Relaxed structures: GaTe on PtTe2

In the stack, the two sheets are strained by up to about 3% to share a cell.

The stack (Ga14Pt7Te28), relaxed in r2SCAN+rVV10:
49
Lattice="10.6178 0 0 5.3089 9.1953 0 0 0 25.5654" pbc="T T F"
Te 4.554 0.877 7.025
Te 11.373 2.189 7.025
Te 7.588 3.507 7.024
Te 3.795 4.815 7.023
Te 10.623 6.133 7.02
Te 6.83 7.448 7.029
Te 13.658 8.755 7.026
Pt 0.004 0.001 8.412
Pt 6.832 1.314 8.401
Pt 3.032 2.626 8.402
Pt 9.863 3.946 8.403
Pt 6.07 5.259 8.405
Pt 12.898 6.566 8.404
Pt 9.107 7.883 8.406
Te 2.283 0.433 9.788
Te 9.108 1.765 9.782
Te 5.306 3.063 9.764
Te 12.133 4.378 9.79
Te 8.345 5.698 9.787
Te 4.547 7.006 9.791
Te 11.39 8.316 9.781
Te 8.646 0.599 13.597
Te 1.823 1.928 13.591
Te 5.622 3.237 13.617
Te 9.414 4.543 13.59
Te 13.201 5.864 13.587
Te 6.379 7.175 13.587
Te 10.16 8.49 13.597
Ga 0.305 0.167 14.878
Ga 4.091 1.48 14.883
Ga 7.895 2.794 14.884
Ga 11.681 4.11 14.881
Ga 4.852 5.429 14.882
Ga 8.645 6.733 14.88
Ga 12.436 8.047 14.881
Ga 0.309 0.169 17.301
Ga 4.099 1.483 17.302
Ga 7.895 2.796 17.302
Ga 11.685 4.111 17.3
Ga 4.858 5.426 17.302
Ga 8.651 6.736 17.301
Ga 12.441 8.05 17.301
Te 8.653 0.606 18.586
Te 1.826 1.922 18.587
Te 5.619 3.235 18.584
Te 9.412 4.548 18.587
Te 13.203 5.862 18.588
Te 6.378 7.176 18.587
Te 10.169 8.489 18.586
